Relaxed point defects in Ru2Ge3 (P-4c2)

Each is one defect in a periodic cell, named by the atoms that it adds and removes. Nearby atoms may have rearranged, and its site needn't be the most stable one. Unless it was free, the lattice is the bulk crystal's, which may come from another functional.

Ge in place of one Ru atom (Ge49Ru31, charge -2), relaxed in r2SCAN:
80
Lattice="-11.472 0 0 0 -11.472 0 -5.736 -5.736 9.2777" pbc="T T T"
Ru -8.603 -2.843 0.008
Ge -10.147 -6.725 0.527
Ge -7.259 -10.591 0.697
Ge -4.28 -0.911 0.672
Ge -4.065 -6.615 0.832
Ge -7.433 -4.874 0.826
Ge -1.601 -4.851 0.802
Ge -9.84 -0.836 0.841
Ge -2.02 -10.83 0.979
Ru -5.708 -8.587 1.135
Ru -11.474 -2.881 1.114
Ru -5.758 -2.883 1.132
Ge -11.569 -9.249 1.413
Ge -7.623 -7.507 2.206
Ru -11.59 -11.604 2.329
Ru -5.752 -11.471 2.311
Ge -9.369 -9.456 2.319
Ge -1.726 -7.6 2.29
Ru -11.443 -5.667 2.336
Ru -5.724 -5.707 2.298
Ge -9.62 -3.874 2.328
Ge -3.871 -3.861 2.312
Ge -7.623 -1.861 2.322
Ge -3.874 -9.546 2.367
Ge -1.872 -1.972 2.363
Ru -2.908 -11.509 3.474
Ru -8.612 -11.448 3.499
Ru -8.564 -5.708 3.538
Ru -2.879 -5.735 3.491
Ge -4.879 -13.102 3.832
Ge -6.601 -9.789 3.783
Ge -4.852 -7.315 3.839
Ge -10.588 -13.099 3.873
Ge -10.564 -7.211 3.929
Ge -6.593 -4.114 3.864
Ge -12.377 -10.006 3.982
Ge -12.317 -4.195 3.966
Ru -8.582 -14.313 4.642
Ru -14.334 -8.603 4.643
Ru -14.332 -2.878 4.629
Ru -8.589 -8.584 4.654
Ge -7.339 -12.322 5.413
Ge -9.824 -10.584 5.436
Ge -4.162 -10.588 5.388
Ge -7.328 -6.592 5.448
Ge -4.121 -4.87 5.44
Ge -13.142 -12.36 5.475
Ge -13.166 -6.601 5.481
Ge -9.751 -4.851 5.534
Ru -5.737 -8.575 5.74
Ru -11.453 -14.335 5.815
Ru -5.715 -14.336 5.799
Ru -11.479 -8.579 5.757
Ge -9.556 -13.324 6.945
Ru -11.469 -11.446 6.927
Ru -5.742 -11.439 6.914
Ge -13.355 -9.58 6.944
Ge -9.574 -7.664 6.942
Ru -11.485 -5.733 6.947
Ge -13.345 -15.308 6.961
Ge -15.321 -13.346 6.97
Ge -7.564 -9.58 6.985
Ge -15.367 -7.613 6.983
Ru -5.732 -5.721 6.985
Ge -7.538 -15.303 7.07
Ru -14.327 -11.452 8.098
Ru -8.596 -11.456 8.141
Ru -14.335 -5.737 8.124
Ru -8.665 -5.75 8.101
Ge -10.629 -15.517 8.415
Ge -12.346 -7.438 8.39
Ge -16.271 -15.557 8.504
Ge -12.285 -13.052 8.467
Ge -6.568 -13.075 8.539
Ge -16.328 -9.865 8.493
Ge -10.611 -9.942 8.552
Ge -6.611 -7.28 8.556
Ru -14.218 -14.307 9.21
Ru -8.618 -14.332 9.247
Ru -8.618 -8.607 9.261

Ge in place of one Ru atom (Ge49Ru31, charge -4), relaxed in r2SCAN:
80
Lattice="-11.472 0 0 0 -11.472 0 -5.736 -5.736 9.2777" pbc="T T T"
Ge -8.64 -8.626 0.003
Ru -8.597 -2.863 0.006
Ru -2.866 -2.868 0
Ge -7.279 -4.903 0.671
Ge -9.933 -0.833 0.668
Ge -1.589 -10.601 0.768
Ge -4.152 -6.61 0.756
Ge -1.655 -4.862 0.835
Ge -4.084 -0.877 0.838
Ge -7.503 -10.617 0.933
Ge -9.661 -6.558 0.961
Ru -11.484 -2.882 1.123
Ru -5.74 -2.868 1.119
Ru -11.542 -8.659 1.197
Ru -5.677 -8.558 1.186
Ru -11.472 -11.487 2.31
Ru -5.735 -11.469 2.326
Ge -3.854 -9.608 2.331
Ge -1.895 -7.603 2.321
Ru -11.473 -5.732 2.32
Ru -5.726 -5.711 2.307
Ge -9.582 -3.852 2.301
Ge -3.881 -3.852 2.321
Ge -7.63 -1.867 2.295
Ge -1.863 -1.878 2.323
Ge -9.598 -9.614 2.374
Ge -7.613 -7.609 2.371
Ru -2.881 -11.48 3.483
Ru -8.623 -5.716 3.537
Ru -2.871 -5.733 3.479
Ru -8.586 -11.492 3.56
Ge -10.577 -13.119 3.791
Ge -12.329 -9.765 3.756
Ge -4.882 -7.437 3.757
Ge -12.337 -4.136 3.849
Ge -6.63 -4.083 3.793
Ge -4.876 -13.05 3.869
Ge -6.598 -9.926 3.938
Ge -10.612 -7.302 3.902
Ru -2.871 -8.596 4.633
Ru -8.604 -2.872 4.637
Ru -2.865 -2.865 4.58
Ru -8.6 -8.604 4.69
Ge -4.191 -4.878 5.346
Ge -13.046 -12.333 5.365
Ge -9.905 -10.611 5.404
Ge -7.339 -6.6 5.417
Ge -7.41 -12.365 5.509
Ge -4.024 -10.615 5.533
Ge -13.163 -6.583 5.493
Ge -9.846 -4.84 5.458
Ru -5.753 -14.36 5.729
Ru -11.455 -14.319 5.72
Ru -11.463 -8.606 5.789
Ru -5.739 -8.599 5.79
Ge -13.339 -15.333 6.905
Ge -15.337 -13.358 6.904
Ge -15.33 -7.618 6.929
Ge -9.583 -7.587 6.939
Ru -5.746 -5.747 6.946
Ge -7.618 -15.316 6.975
Ge -9.608 -13.362 6.978
Ru -11.477 -11.474 6.952
Ru -5.757 -11.474 6.971
Ge -13.327 -9.565 6.955
Ge -7.609 -9.601 6.962
Ru -11.458 -5.74 6.96
Ru -8.605 -11.469 8.143
Ru -14.382 -11.402 8.068
Ru -14.296 -5.801 8.088
Ru -8.6 -5.74 8.155
Ge -16.383 -15.449 8.33
Ge -12.336 -13.258 8.332
Ge -10.595 -9.824 8.437
Ge -6.61 -7.404 8.429
Ge -16.334 -9.894 8.517
Ge -12.344 -7.328 8.501
Ge -10.639 -15.662 8.594
Ge -6.564 -13.023 8.604
Ru -8.599 -14.335 9.269

Ge in place of one Ru atom (Ge49Ru31, charge +3, atomic moments summing to 0.9 μB), relaxed in r2SCAN:
80
Lattice="-11.472 0 0 0 -11.472 0 -5.736 -5.736 9.2777" pbc="T T T"
Ru -8.526 -8.605 0.043
Ru -2.866 -8.606 0.115
Ru -2.866 -2.884 0.072
Ru -8.609 -2.839 0.085
Ge -7.11 -10.615 0.61
Ge -4.434 -0.874 0.562
Ge -4.217 -6.596 0.728
Ge -1.442 -4.908 0.683
Ge -9.991 -0.811 0.673
Ge -9.836 -6.599 0.835
Ge -7.263 -4.864 0.761
Ge -11.764 -9.008 1.032
Ge -2.01 -10.886 1.061
Ru -5.72 -8.594 1.225
Ru -5.747 -2.875 1.244
Ru -11.472 -2.848 1.209
Ge -9.429 -9.699 2.242
Ge -3.8 -3.986 2.222
Ge -7.687 -1.748 2.237
Ge -7.651 -7.545 2.283
Ge -1.878 -7.502 2.323
Ge -9.554 -3.864 2.315
Ge -1.949 -1.943 2.34
Ru -5.73 -11.467 2.382
Ru -11.453 -11.358 2.353
Ge -3.861 -9.585 2.39
Ru -11.464 -5.747 2.397
Ru -5.721 -5.719 2.383
Ru -2.835 -11.483 3.511
Ru -8.612 -5.719 3.542
Ru -8.599 -11.468 3.603
Ru -2.858 -5.715 3.596
Ge -4.814 -13.247 3.703
Ge -6.638 -9.716 3.747
Ge -10.574 -13.121 3.786
Ge -4.822 -7.405 3.816
Ge -12.348 -4.058 3.839
Ge -6.639 -3.979 3.751
Ge -10.598 -7.263 4.028
Ge -12.316 -9.943 4.086
Ru -14.331 -14.316 4.719
Ru -8.591 -14.326 4.711
Ru -14.299 -8.597 4.682
Ru -8.624 -8.58 4.68
Ge -7.106 -12.319 5.246
Ge -4.271 -10.609 5.3
Ge -7.207 -6.598 5.315
Ge -4.257 -4.869 5.345
Ge -13.017 -12.351 5.423
Ge -9.938 -4.853 5.408
Ge -9.781 -10.615 5.544
Ge -13.129 -6.555 5.548
Ru -11.458 -14.328 5.832
Ru -5.727 -8.611 5.819
Ru -5.725 -14.343 5.878
Ru -11.47 -8.579 5.942
Ge -7.659 -15.479 6.877
Ge -13.37 -15.335 6.943
Ge -15.264 -13.233 6.91
Ge -9.536 -13.246 6.859
Ge -13.429 -9.658 6.923
Ge -9.497 -7.564 6.918
Ru -11.477 -11.45 7.006
Ru -5.716 -11.475 7.02
Ge -7.598 -9.608 6.988
Ge -15.329 -7.568 6.96
Ru -5.744 -5.738 7.005
Ru -11.457 -5.726 7.057
Ge -6.811 -13.248 8.149
Ru -14.324 -11.458 8.215
Ru -8.62 -11.453 8.17
Ru -8.638 -5.753 8.21
Ru -14.304 -5.729 8.156
Ge -16.195 -15.426 8.259
Ge -12.374 -7.54 8.349
Ge -10.569 -15.409 8.382
Ge -10.598 -9.759 8.448
Ge -12.327 -13.138 8.455
Ge -16.298 -9.791 8.472
Ge -6.651 -7.362 8.502

Ge in place of one Ru atom (Ge49Ru31, charge +1, atomic moments summing to 0.9 μB), relaxed in r2SCAN:
80
Lattice="-11.472 0 0 0 -11.472 0 -5.736 -5.736 9.2777" pbc="T T T"
Ru -8.52 -8.599 0.012
Ru -2.899 -8.599 0.054
Ru -2.876 -2.878 0.057
Ru -8.601 -2.836 0.072
Ge -4.394 -0.873 0.59
Ge -7.165 -10.611 0.65
Ge -1.461 -4.892 0.693
Ge -9.979 -0.818 0.69
Ge -9.895 -6.6 0.777
Ge -4.167 -6.598 0.771
Ge -7.293 -4.864 0.774
Ge -1.968 -10.843 1.009
Ge -11.651 -9.043 1.186
Ru -5.727 -8.594 1.214
Ru -11.472 -2.853 1.174
Ru -5.747 -2.874 1.227
Ge -3.803 -3.958 2.237
Ru -11.5 -11.46 2.349
Ge -9.463 -9.634 2.304
Ge -7.664 -7.527 2.251
Ge -1.791 -7.538 2.331
Ge -9.568 -3.859 2.314
Ge -1.923 -1.925 2.328
Ge -7.68 -1.765 2.251
Ru -5.732 -11.466 2.368
Ge -3.842 -9.582 2.358
Ru -11.438 -5.676 2.384
Ru -5.72 -5.717 2.366
Ru -2.863 -11.495 3.508
Ru -8.591 -5.704 3.544
Ru -8.591 -11.463 3.593
Ru -2.869 -5.73 3.57
Ge -4.83 -13.234 3.72
Ge -6.633 -9.714 3.737
Ge -10.568 -13.117 3.825
Ge -4.827 -7.408 3.803
Ge -6.628 -3.996 3.769
Ge -12.35 -4.068 3.863
Ge -12.339 -9.96 4.047
Ge -10.587 -7.248 3.98
Ru -14.332 -14.325 4.708
Ru -8.586 -14.319 4.707
Ru -14.313 -8.605 4.687
Ru -8.622 -8.585 4.679
Ge -7.144 -12.327 5.288
Ge -4.279 -10.613 5.294
Ge -7.223 -6.593 5.328
Ge -4.242 -4.876 5.346
Ge -13.035 -12.354 5.416
Ge -9.911 -4.85 5.419
Ge -9.796 -10.618 5.519
Ge -13.127 -6.565 5.513
Ru -11.461 -14.329 5.849
Ru -5.733 -8.61 5.814
Ru -5.721 -14.35 5.87
Ru -11.474 -8.579 5.89
Ge -7.643 -15.424 6.934
Ge -13.38 -15.337 6.941
Ge -15.272 -13.26 6.928
Ge -9.528 -13.277 6.899
Ge -13.415 -9.653 6.913
Ge -15.321 -7.568 6.945
Ge -9.516 -7.573 6.908
Ru -5.719 -11.475 7.012
Ru -11.483 -11.446 6.987
Ge -7.608 -9.605 6.976
Ru -11.464 -5.733 7.027
Ru -5.739 -5.745 6.992
Ru -14.324 -11.454 8.196
Ru -8.623 -11.445 8.168
Ru -8.644 -5.754 8.187
Ru -14.309 -5.736 8.158
Ge -16.221 -15.465 8.309
Ge -6.752 -13.2 8.293
Ge -12.363 -7.529 8.347
Ge -10.606 -15.433 8.385
Ge -16.3 -9.776 8.449
Ge -12.318 -13.124 8.453
Ge -10.604 -9.793 8.466
Ge -6.649 -7.363 8.49

Ge in place of one Ru atom (Ge49Ru31, charge +5, atomic moments summing to 0.9 μB), relaxed in r2SCAN:
80
Lattice="-11.472 0 0 0 -11.472 0 -5.736 -5.736 9.2777" pbc="T T T"
Ge -1.751 -4.802 0.828
Ge -4.004 -0.923 0.815
Ge -7.503 -10.679 0.89
Ge -1.904 -10.552 0.922
Ge -9.678 -6.569 0.938
Ge -3.814 -6.649 0.93
Ge -9.629 -0.998 0.947
Ru -5.906 -8.653 0.968
Ru -11.339 -8.571 0.99
Ge -7.587 -4.728 0.965
Ru -11.481 -2.876 0.986
Ru -5.74 -2.873 0.98
Ru -11.47 -11.423 2.119
Ru -5.738 -5.781 2.112
Ru -5.72 -11.477 2.219
Ru -11.494 -5.736 2.201
Ge -3.968 -3.789 2.308
Ge -1.772 -1.95 2.316
Ge -4.083 -9.492 2.367
Ge -1.652 -7.72 2.399
Ge -9.793 -3.773 2.417
Ge -7.44 -1.966 2.397
Ge -9.936 -9.46 2.704
Ge -7.28 -7.75 2.702
Ru -8.62 -11.459 3.29
Ru -2.865 -11.474 3.309
Ru -8.611 -5.766 3.288
Ru -2.89 -5.744 3.311
Ge -10.614 -12.862 3.908
Ge -4.872 -12.939 3.88
Ge -12.339 -4.3 3.908
Ge -6.604 -4.334 3.898
Ge -12.357 -10.121 3.993
Ge -4.856 -7.084 3.995
Ge -6.58 -10.281 4.155
Ge -10.654 -6.903 4.181
Ru -2.873 -8.61 4.42
Ru -8.607 -2.87 4.418
Ru -2.865 -2.874 4.465
Ru -8.605 -8.607 4.581
Ge -13.207 -12.411 5.473
Ge -9.665 -10.59 5.522
Ge -3.944 -10.532 5.465
Ge -13.317 -6.689 5.497
Ge -7.549 -6.628 5.529
Ge -4.004 -4.808 5.47
Ru -5.739 -14.361 5.613
Ru -11.464 -14.324 5.617
Ge -7.592 -12.482 5.587
Ru -11.47 -8.623 5.641
Ru -5.738 -8.588 5.631
Ge -9.612 -4.736 5.589
Ge -15.448 -13.281 6.743
Ru -11.479 -5.768 6.746
Ge -13.235 -15.378 6.781
Ru -11.47 -11.463 6.828
Ru -5.746 -11.451 6.769
Ru -5.743 -5.744 6.83
Ge -13.221 -9.521 7.006
Ge -7.495 -9.494 7.001
Ge -15.484 -7.714 7.025
Ge -9.681 -7.712 6.97
Ge -7.362 -15.246 7.123
Ge -9.811 -13.427 7.089
Ru -14.338 -5.745 7.948
Ru -14.34 -11.493 7.978
Ru -8.588 -11.483 7.962
Ru -8.633 -5.726 7.96
Ge -10.664 -15.796 8.536
Ge -16.347 -10.059 8.546
Ge -10.595 -9.981 8.5
Ge -12.328 -7.216 8.482
Ge -6.613 -7.185 8.544
Ge -6.555 -12.86 8.586
Ge -16.459 -16.16 8.863
Ge -12.161 -12.455 8.901
Ge -14.266 -14.281 8.975
Ru -8.603 -14.339 9.11
Ru -14.338 -8.607 9.084
Ru -8.601 -8.598 9.12

Ge in place of one Ru atom (Ge49Ru31, charge -1, atomic moments summing to 0.9 μB), loosely relaxed in r2SCAN:
80
Lattice="-11.472 0 0 0 -11.472 0 -5.736 -5.736 9.2777" pbc="T T T"
Ru -8.603 -2.842 0.004
Ge -9.969 -6.659 0.644
Ge -7.257 -10.595 0.691
Ge -4.286 -0.901 0.654
Ge -4.061 -6.619 0.838
Ge -7.421 -4.863 0.827
Ge -1.619 -4.838 0.809
Ge -9.839 -0.828 0.821
Ge -2.013 -10.811 0.972
Ru -5.715 -8.591 1.129
Ru -11.477 -2.881 1.111
Ru -5.755 -2.88 1.125
Ge -11.573 -9.189 1.379
Ge -7.611 -7.543 2.241
Ru -11.577 -11.57 2.311
Ru -5.747 -11.473 2.308
Ge -9.398 -9.497 2.322
Ge -1.752 -7.643 2.347
Ru -11.446 -5.689 2.318
Ru -5.726 -5.714 2.3
Ge -9.623 -3.856 2.329
Ge -3.878 -3.86 2.314
Ge -1.875 -1.957 2.349
Ge -7.619 -1.861 2.319
Ge -3.887 -9.558 2.366
Ru -8.6 -11.46 3.513
Ru -2.906 -11.511 3.478
Ru -8.578 -5.714 3.513
Ru -2.875 -5.742 3.476
Ge -4.877 -13.116 3.82
Ge -6.603 -9.81 3.795
Ge -4.859 -7.323 3.846
Ge -10.591 -13.078 3.867
Ge -10.576 -7.212 3.946
Ge -12.317 -4.178 3.926
Ge -6.6 -4.133 3.869
Ge -12.365 -10.056 4.036
Ru -8.586 -14.319 4.631
Ru -14.336 -8.609 4.643
Ru -8.59 -8.589 4.644
Ru -2.859 -2.881 4.624
Ge -7.323 -12.342 5.422
Ge -4.166 -10.602 5.396
Ge -4.117 -4.877 5.428
Ge -13.16 -12.372 5.491
Ge -9.788 -10.594 5.465
Ge -13.164 -6.6 5.474
Ge -7.354 -6.596 5.457
Ge -9.757 -4.849 5.519
Ru -5.714 -14.359 5.79
Ru -11.455 -14.339 5.795
Ru -11.477 -8.582 5.768
Ru -5.734 -8.598 5.753
Ge -13.341 -15.307 6.948
Ge -9.563 -13.325 6.932
Ru -11.474 -11.445 6.918
Ge -13.358 -9.574 6.945
Ge -9.576 -7.662 6.943
Ru -11.48 -5.737 6.937
Ge -15.339 -13.345 6.98
Ru -5.733 -11.475 6.957
Ge -7.567 -9.572 6.992
Ge -15.365 -7.606 6.973
Ru -5.734 -5.731 6.973
Ge -7.544 -15.29 7.065
Ru -14.319 -11.452 8.098
Ru -8.609 -11.451 8.126
Ru -14.329 -5.735 8.112
Ru -8.659 -5.747 8.093
Ge -16.267 -15.527 8.44
Ge -10.636 -15.512 8.399
Ge -12.346 -7.438 8.381
Ge -12.281 -13.039 8.477
Ge -10.619 -9.935 8.542
Ge -16.332 -9.836 8.467
Ge -6.622 -13.007 8.628
Ge -6.614 -7.272 8.557
Ru -14.225 -14.311 9.203
Ru -8.632 -14.333 9.239
Ru -8.618 -8.602 9.257
